Relaxed structures from a DFT study of the Si vacancy at the perfect screw dislocation in Si (Fd-3m)

They can include metastable forms and reference structures, such as a clean host or a free molecule. Learned potentials proposed many of the starting structures, and made any amorphous part.

The defect in the dipole's cell (Si575), relaxed in r2SCAN:
575
Lattice="20.3435 -18.8596 1.9249 19.8426 18.8596 -1.9245 0 0 15.3992" pbc="T T T"
Si 28.905 9.815 -0.961
Si 13.277 8.963 -0.678
Si 26.665 9.078 -0.737
Si 13.274 6.606 -0.618
Si 24.413 13.018 -0.582
Si 17.761 5.876 -0.454
Si 24.438 5.93 -0.531
Si 19.972 9.042 -0.49
Si 15.499 9.773 -0.545
Si 22.196 9.849 -0.536
Si 15.502 12.132 -0.516
Si 22.19 12.208 -0.488
Si 19.979 6.685 -0.446
Si 17.721 12.939 -0.445
Si 17.791 3.521 -0.313
Si 17.701 15.296 -0.32
Si 19.912 16.118 -0.304
Si 19.849 18.474 -0.068
Si 15.741 0.35 -0.026
Si 39.063 0.41 -0.013
Si 13.574 -0.461 0.05
Si 5.591 0.452 0.071
Si 28.784 0.533 0.288
Si 5.476 2.798 0.348
Si 24.637 -3.506 0.419
Si 13.513 -2.821 0.36
Si 34.54 3.488 0.368
Si 32.319 2.659 0.498
Si 11.326 -3.706 0.641
Si 26.861 -2.697 0.552
Si 7.71 3.514 0.607
Si 11.319 -6.025 0.715
Si 7.698 5.889 0.707
Si 30.019 6.672 0.835
Si 29.121 -9.035 0.937
Si 29.136 -6.672 0.856
Si 30.042 9.03 0.914
Si 9.064 -6.685 1.038
Si 9.913 9.016 0.987
Si 9.916 6.651 1.058
Si 31.354 -5.904 1.196
Si 27.754 3.692 1.243
Si 27.767 6.01 1.166
Si 12.152 9.757 1.203
Si 25.55 9.855 1.235
Si 31.35 -3.528 1.286
Si 25.548 12.221 1.294
Si 6.765 -2.659 1.371
Si 12.204 2.673 1.354
Si 14.407 5.84 1.353
Si 16.628 6.645 1.445
Si 23.323 6.711 1.405
Si 16.622 9.003 1.396
Si 23.32 9.069 1.372
Si 18.844 9.81 1.434
Si 14.377 12.912 1.397
Si 4.543 -3.475 1.487
Si 33.582 -2.801 1.53
Si 25.57 2.804 1.532
Si 14.426 3.479 1.497
Si 21.102 5.906 1.486
Si 18.837 12.166 1.474
Si 21.056 12.976 1.459
Si 10.288 -0.551 1.602
Si 18.915 2.735 1.646
Si 21.126 3.549 1.621
Si 21.027 15.332 1.592
Si 33.476 -0.455 1.803
Si 25.507 0.448 1.848
Si 23.344 -0.362 1.93
Si 12.409 0.348 1.884
Si 18.991 0.384 1.915
Si 35.7 0.367 1.896
Si 2.179 0.478 1.859
Si 16.791 -0.451 1.955
Si 6.675 -0.332 2.017
Si 19.157 -16.089 2.143
Si 21.323 -15.163 2.107
Si 21.252 -12.736 2.149
Si 19.48 -9.012 2.23
Si 21.296 -3.488 2.241
Si 16.848 -2.81 2.184
Si 35.663 2.712 2.243
Si 16.924 -12.193 2.316
Si 17.126 -9.838 2.312
Si 14.632 -3.602 2.288
Si 23.506 -2.697 2.279
Si 4.346 3.6 2.267
Si 14.688 -13.003 2.434
Si 23.522 -12.099 2.389
Si 19.154 -6.687 2.359
Si 14.654 -5.957 2.412
Si 21.335 -5.821 2.401
Si 23.551 -9.747 2.497
Si 25.798 -6.615 2.547
Si 10.16 -2.776 2.508
Si 31.163 3.488 2.544
Si 12.442 -9.095 2.609
Si 25.781 -8.963 2.614
Si 12.435 -6.747 2.623
Si 28.041 -3.49 2.596
Si 28.034 -5.856 2.725
Si 8.809 2.871 2.654
Si 31.167 5.854 2.678
Si 28.807 0.567 2.81
Si 8.71 0.564 2.927
Si 28.905 9.83 2.89
Si 7.94 -5.864 3.029
Si 32.505 -6.751 3.118
Si 7.948 -3.494 3.148
Si 28.914 2.874 3.08
Si 11.053 5.848 3.051
Si 26.67 9.079 3.139
Si 30.249 -2.77 3.232
Si 11.059 3.48 3.186
Si 13.279 6.629 3.238
Si 26.663 6.722 3.152
Si 13.27 8.993 3.178
Si 24.439 5.938 3.328
Si 15.497 9.779 3.306
Si 22.191 9.843 3.311
Si 15.493 12.136 3.335
Si 24.408 13.013 3.254
Si 34.71 -3.591 3.447
Si 17.753 5.87 3.394
Si 19.973 6.68 3.4
Si 19.967 9.037 3.358
Si 22.187 12.202 3.357
Si 17.713 12.941 3.407
Si 36.923 -2.782 3.545
Si 3.388 -2.69 3.459
Si 15.566 2.689 3.48
Si 17.779 3.512 3.533
Si 24.456 3.584 3.457
Si 17.691 15.298 3.534
Si 22.245 2.775 3.57
Si 19.902 16.111 3.552
Si 26.775 -0.331 3.721
Si 36.874 -0.428 3.769
Si 3.23 -0.338 3.779
Si 15.613 0.342 3.831
Si 22.294 0.427 3.844
Si 39.08 0.392 3.814
Si 19.829 18.461 3.808
Si 13.386 -0.467 3.932
Si 20.102 -0.388 3.876
Si 32.5 0.357 3.851
Si 5.404 0.45 3.885
Si 22.461 -16.006 4.023
Si 18.035 -15.327 4.109
Si 17.97 -3.578 4.131
Si 20.169 -2.734 4.134
Si 30.382 -0.546 4.136
Si 18.021 -12.968 4.234
Si 20.231 -12.131 4.199
Si 13.5 -2.813 4.206
Si 5.462 2.809 4.194
Si 34.524 3.49 4.231
Si 24.658 -12.908 4.316
Si 20.27 -9.778 4.311
Si 15.885 -9.091 4.275
Si 15.79 -6.738 4.318
Si 22.456 -6.639 4.339
Si 18.003 -5.936 4.274
Si 24.647 -3.472 4.266
Si 13.56 -12.236 4.404
Si 22.485 -9.001 4.439
Si 24.675 -5.834 4.43
Si 26.865 -2.656 4.377
Si 32.302 2.683 4.378
Si 26.89 -12.141 4.505
Si 13.625 -9.885 4.453
Si 26.906 -9.787 4.549
Si 11.28 -5.906 4.547
Si 11.267 -3.531 4.454
Si 7.65 3.69 4.49
Si 7.656 6.009 4.569
Si 29.148 -6.685 4.713
Si 30.027 6.653 4.67
Si 30.051 9.016 4.741
Si 29.136 -9.043 4.787
Si 9.922 9.023 4.845
Si 9.06 -6.666 4.894
Si 9.912 6.665 4.901
Si 31.4 -6.022 5.031
Si 27.808 5.89 5.026
Si 31.41 -3.703 5.099
Si 27.814 3.515 5.126
Si 12.151 9.773 5.083
Si 25.535 9.881 5.081
Si 25.534 12.237 5.145
Si 6.773 -2.688 5.192
Si 12.212 2.645 5.233
Si 14.404 5.825 5.203
Si 16.616 8.999 5.248
Si 23.314 9.073 5.222
Si 4.546 -3.483 5.319
Si 21.093 5.912 5.336
Si 16.625 6.639 5.298
Si 23.312 6.716 5.255
Si 18.842 9.806 5.285
Si 18.839 12.164 5.321
Si 14.377 12.911 5.258
Si 21.061 12.974 5.308
Si 33.595 -2.813 5.378
Si 25.581 2.793 5.382
Si 14.434 3.459 5.354
Si 21.038 15.331 5.439
Si 8.689 0.535 5.45
Si 18.904 2.741 5.495
Si 21.116 3.557 5.47
Si 33.663 -0.454 5.683
Si 6.566 -0.362 5.723
Si 18.968 0.391 5.747
Si 25.692 0.449 5.666
Si 16.784 -0.444 5.764
Si 23.466 -0.365 5.773
Si 2.193 0.42 5.777
Si 35.828 0.36 5.754
Si 12.306 0.318 5.878
Si 19.165 -16.117 5.993
Si 21.372 -15.294 6.007
Si 16.836 -2.798 6.034
Si 21.351 -12.939 6.117
Si 14.627 -3.607 6.131
Si 21.297 -3.52 6.089
Si 23.512 -2.706 6.136
Si 35.676 2.7 6.086
Si 4.353 3.577 6.133
Si 16.893 -12.209 6.188
Si 16.904 -9.851 6.246
Si 19.116 -9.035 6.235
Si 19.11 -6.686 6.219
Si 21.327 -5.875 6.237
Si 14.671 -13.012 6.297
Si 23.57 -12.146 6.259
Si 14.652 -5.964 6.25
Si 23.589 -9.793 6.36
Si 12.453 -9.095 6.406
Si 12.427 -6.739 6.421
Si 25.793 -6.648 6.39
Si 28.012 -3.499 6.421
Si 8.813 2.758 6.362
Si 31.123 3.48 6.423
Si 25.807 -9.01 6.464
Si 10.172 -2.885 6.501
Si 31.137 5.849 6.538
Si 28.015 -5.865 6.567
Si 30.359 -0.58 6.657
Si 28.911 9.814 6.728
Si 10.268 -0.579 6.779
Si 7.926 -5.86 6.887
Si 30.258 -2.885 6.941
Si 11.029 5.844 6.896
Si 26.652 6.731 6.95
Si 32.498 -6.731 7.018
Si 7.92 -3.494 7.025
Si 11.024 3.475 7.01
Si 13.265 8.961 7.03
Si 26.668 9.08 6.956
Si 28.915 2.757 7.073
Si 13.269 6.604 7.083
Si 24.414 13.015 7.119
Si 17.758 5.877 7.248
Si 24.436 5.932 7.166
Si 19.971 9.042 7.211
Si 15.489 9.77 7.16
Si 22.195 9.849 7.165
Si 15.497 12.128 7.187
Si 22.189 12.208 7.212
Si 34.704 -3.595 7.303
Si 3.412 -2.713 7.312
Si 15.583 2.691 7.344
Si 24.449 3.576 7.3
Si 19.978 6.685 7.255
Si 17.717 12.932 7.257
Si 36.915 -2.787 7.406
Si 22.236 2.77 7.409
Si 17.789 3.522 7.391
Si 17.697 15.288 7.382
Si 19.909 16.104 7.398
Si 32.393 0.32 7.554
Si 22.288 0.417 7.647
Si 19.848 18.455 7.636
Si 3.366 -0.369 7.658
Si 20.082 -0.403 7.7
Si 26.665 -0.371 7.714
Si 36.869 -0.438 7.668
Si 15.743 0.343 7.686
Si 39.058 0.38 7.688
Si 13.575 -0.463 7.751
Si 5.59 0.448 7.775
Si 22.487 -16.09 7.919
Si 18.041 -15.341 7.953
Si 17.95 -3.573 7.99
Si 20.158 -2.753 7.975
Si 28.785 0.533 7.987
Si 18.014 -12.988 8.086
Si 20.23 -12.18 8.055
Si 17.975 -5.926 8.134
Si 24.647 -3.504 8.117
Si 13.518 -2.825 8.06
Si 5.475 2.794 8.059
Si 34.521 3.463 8.067
Si 24.685 -12.929 8.195
Si 20.231 -9.829 8.157
Si 15.76 -9.088 8.186
Si 15.758 -6.732 8.182
Si 22.441 -6.662 8.185
Si 32.303 2.644 8.199
Si 13.527 -12.234 8.261
Si 13.534 -9.87 8.33
Si 22.445 -9.018 8.253
Si 24.663 -5.862 8.272
Si 11.329 -3.708 8.339
Si 26.867 -2.695 8.253
Si 7.708 3.512 8.311
Si 26.899 -12.13 8.412
Si 26.905 -9.78 8.438
Si 11.325 -6.028 8.413
Si 7.692 5.887 8.418
Si 30.009 6.668 8.528
Si 29.138 -9.038 8.646
Si 29.14 -6.674 8.561
Si 30.033 9.027 8.612
Si 9.068 -6.686 8.735
Si 9.888 9.012 8.71
Si 9.91 6.648 8.764
Si 31.354 -5.906 8.898
Si 27.747 3.685 8.941
Si 27.758 6.005 8.861
Si 12.134 9.755 8.916
Si 25.556 9.852 8.934
Si 31.347 -3.531 8.988
Si 25.55 12.218 8.994
Si 6.766 -2.662 9.072
Si 12.202 2.672 9.055
Si 14.403 5.84 9.054
Si 16.626 6.645 9.147
Si 23.323 6.71 9.105
Si 16.619 9.003 9.098
Si 23.324 9.068 9.071
Si 18.842 9.808 9.136
Si 14.372 12.909 9.1
Si 4.545 -3.48 9.189
Si 33.579 -2.808 9.23
Si 25.562 2.795 9.231
Si 14.424 3.479 9.199
Si 21.102 5.905 9.187
Si 18.837 12.164 9.176
Si 21.056 12.971 9.161
Si 10.287 -0.553 9.302
Si 18.914 2.732 9.349
Si 21.125 3.547 9.323
Si 21.027 15.326 9.296
Si 33.467 -0.465 9.502
Si 25.497 0.435 9.547
Si 23.333 -0.385 9.629
Si 12.408 0.346 9.585
Si 2.192 0.421 9.586
Si 18.989 0.379 9.621
Si 35.692 0.35 9.595
Si 16.793 -0.462 9.675
Si 6.674 -0.336 9.721
Si 19.154 -16.13 9.848
Si 21.367 -15.322 9.858
Si 21.279 -3.549 9.934
Si 16.855 -2.828 9.924
Si 35.646 2.691 9.942
Si 21.35 -12.975 9.958
Si 16.876 -12.235 10.035
Si 14.633 -3.603 9.996
Si 23.487 -2.727 9.975
Si 4.344 3.589 9.986
Si 14.652 -13.035 10.136
Si 23.556 -12.15 10.106
Si 16.873 -9.879 10.095
Si 19.088 -9.077 10.081
Si 19.094 -6.725 10.067
Si 14.655 -5.958 10.127
Si 21.307 -5.904 10.085
Si 23.547 -9.795 10.202
Si 25.782 -6.634 10.245
Si 10.162 -2.779 10.208
Si 31.147 3.474 10.244
Si 12.429 -9.097 10.312
Si 25.765 -8.989 10.317
Si 12.434 -6.749 10.329
Si 28.034 -3.502 10.298
Si 28.019 -5.87 10.424
Si 8.807 2.868 10.357
Si 31.139 5.84 10.376
Si 28.799 0.556 10.51
Si 8.71 0.561 10.628
Si 28.907 9.827 10.596
Si 7.944 -5.868 10.729
Si 32.498 -6.753 10.822
Si 7.95 -3.498 10.847
Si 28.9 2.863 10.78
Si 11.05 5.846 10.754
Si 26.672 9.075 10.841
Si 30.242 -2.78 10.935
Si 11.057 3.479 10.888
Si 13.276 6.63 10.94
Si 26.661 6.717 10.852
Si 13.267 8.994 10.881
Si 24.437 5.932 11.028
Si 15.496 9.78 11.008
Si 22.194 9.841 11.011
Si 15.493 12.137 11.036
Si 24.412 13.004 10.958
Si 34.706 -3.595 11.149
Si 17.754 5.869 11.094
Si 19.974 6.679 11.1
Si 19.971 9.036 11.057
Si 22.189 12.199 11.059
Si 17.713 12.943 11.108
Si 36.919 -2.789 11.247
Si 3.393 -2.71 11.172
Si 15.565 2.689 11.18
Si 17.779 3.511 11.233
Si 24.452 3.576 11.157
Si 17.691 15.3 11.236
Si 22.242 2.763 11.269
Si 19.903 16.113 11.254
Si 26.764 -0.346 11.419
Si 3.236 -0.366 11.505
Si 36.868 -0.435 11.47
Si 15.611 0.344 11.536
Si 32.489 0.344 11.55
Si 22.288 0.409 11.543
Si 39.075 0.377 11.513
Si 19.828 18.466 11.513
Si 13.385 -0.469 11.633
Si 20.1 -0.418 11.574
Si 5.403 0.443 11.592
Si 22.483 -16.088 11.773
Si 18.02 -15.362 11.803
Si 20.164 -2.776 11.833
Si 30.372 -0.557 11.839
Si 17.995 -13.01 11.935
Si 20.226 -12.224 11.875
Si 17.98 -3.656 11.873
Si 13.5 -2.814 11.912
Si 5.462 2.803 11.906
Si 34.5 3.463 11.928
Si 20.195 -9.882 12.007
Si 15.777 -9.107 12.045
Si 15.779 -6.755 12.043
Si 22.424 -6.679 12.04
Si 18.029 -6.048 12.05
Si 24.63 -3.498 11.962
Si 24.655 -12.913 12.053
Si 13.521 -12.254 12.103
Si 22.398 -9.038 12.115
Si 24.645 -5.861 12.124
Si 26.849 -2.673 12.074
Si 32.283 2.664 12.079
Si 26.882 -12.147 12.223
Si 13.553 -9.903 12.193
Si 11.266 -3.532 12.156
Si 7.65 3.687 12.197
Si 26.824 -9.795 12.292
Si 11.279 -5.907 12.253
Si 7.653 6.007 12.28
Si 29.131 -6.692 12.416
Si 30.02 6.65 12.376
Si 29.082 -9.049 12.511
Si 9.911 9.024 12.544
Si 30.039 9.013 12.46
Si 9.06 -6.669 12.596
Si 9.91 6.665 12.606
Si 31.388 -6.028 12.733
Si 27.803 5.884 12.729
Si 31.406 -3.707 12.802
Si 27.808 3.508 12.828
Si 12.146 9.774 12.783
Si 25.537 9.876 12.784
Si 25.535 12.231 12.848
Si 6.775 -2.693 12.892
Si 12.213 2.644 12.932
Si 14.406 5.827 12.901
Si 16.623 9 12.944
Si 23.316 9.07 12.923
Si 4.551 -3.496 13.027
Si 21.095 5.909 13.034
Si 16.628 6.64 12.996
Si 23.314 6.712 12.956
Si 18.847 9.807 12.982
Si 18.842 12.166 13.02
Si 14.379 12.915 12.958
Si 21.063 12.976 13.007
Si 33.593 -2.814 13.08
Si 25.576 2.782 13.083
Si 14.434 3.463 13.052
Si 21.039 15.335 13.14
Si 8.691 0.532 13.151
Si 18.907 2.735 13.191
Si 21.117 3.553 13.168
Si 33.662 -0.452 13.383
Si 6.569 -0.368 13.425
Si 18.97 0.382 13.441
Si 25.683 0.435 13.365
Si 16.787 -0.454 13.461
Si 23.457 -0.387 13.471
Si 2.185 0.437 13.485
Si 35.828 0.366 13.454
Si 12.304 0.318 13.578
Si 19.155 -16.135 13.691
Si 21.353 -15.309 13.713
Si 16.84 -2.81 13.736
Si 21.304 -12.948 13.824
Si 14.627 -3.61 13.838
Si 21.278 -3.568 13.791
Si 23.494 -2.735 13.834
Si 35.676 2.711 13.782
Si 4.343 3.592 13.832
Si 16.821 -12.262 13.87
Si 14.616 -13.048 13.99
Si 23.513 -12.132 13.974
Si 16.888 -9.92 13.953
Si 19.161 -6.951 14.008
Si 14.652 -5.965 13.966
Si 21.303 -5.939 13.957
Si 19.194 -9.442 14.096
Si 12.436 -9.097 14.143
Si 12.425 -6.739 14.13
Si 25.757 -6.663 14.093
Si 27.999 -3.508 14.12
Si 8.818 2.755 14.062
Si 31.121 3.479 14.126
Si 23.345 -9.783 14.163
Si 25.654 -9.021 14.21
Si 10.17 -2.886 14.201
Si 31.136 5.849 14.243
Si 27.992 -5.878 14.268
Si 30.359 -0.58 14.36
Si 10.268 -0.58 14.479
Si 7.925 -5.862 14.588
Si 30.25 -2.888 14.641
Si 11.035 5.843 14.594
Si 32.498 -6.73 14.717
Si 7.92 -3.496 14.726
Si 11.027 3.474 14.709
Si 26.654 6.729 14.654
Si 28.915 2.757 14.775
Si 34.708 -3.589 15.004
Si 3.411 -2.706 15.011
Si 15.583 2.696 15.038
Si 24.45 3.575 15
Si 36.919 -2.775 15.106
Si 22.238 2.768 15.108
Si 32.397 0.327 15.256
Si 22.289 0.415 15.344
Si 3.364 -0.356 15.357
Si 20.084 -0.404 15.394
Si 26.663 -0.372 15.413
Si 36.875 -0.421 15.368
Si 20.085 -11.872 15.542
Si 22.47 -16.06 15.631
Si 18.044 -15.329 15.64
Si 18.006 -12.969 15.749
Si 17.965 -3.604 15.672
Si 20.161 -2.754 15.669
Si 18.009 -5.974 15.818
Si 24.66 -12.911 15.895
Si 15.814 -9.105 15.9
Si 15.778 -6.747 15.882
Si 22.426 -6.662 15.919
Si 13.526 -12.236 15.967
Si 13.566 -9.873 16.046
Si 24.656 -5.866 15.983
Si 26.882 -12.125 16.112
Si 26.874 -9.774 16.126
Si 22.142 -8.989 16.157
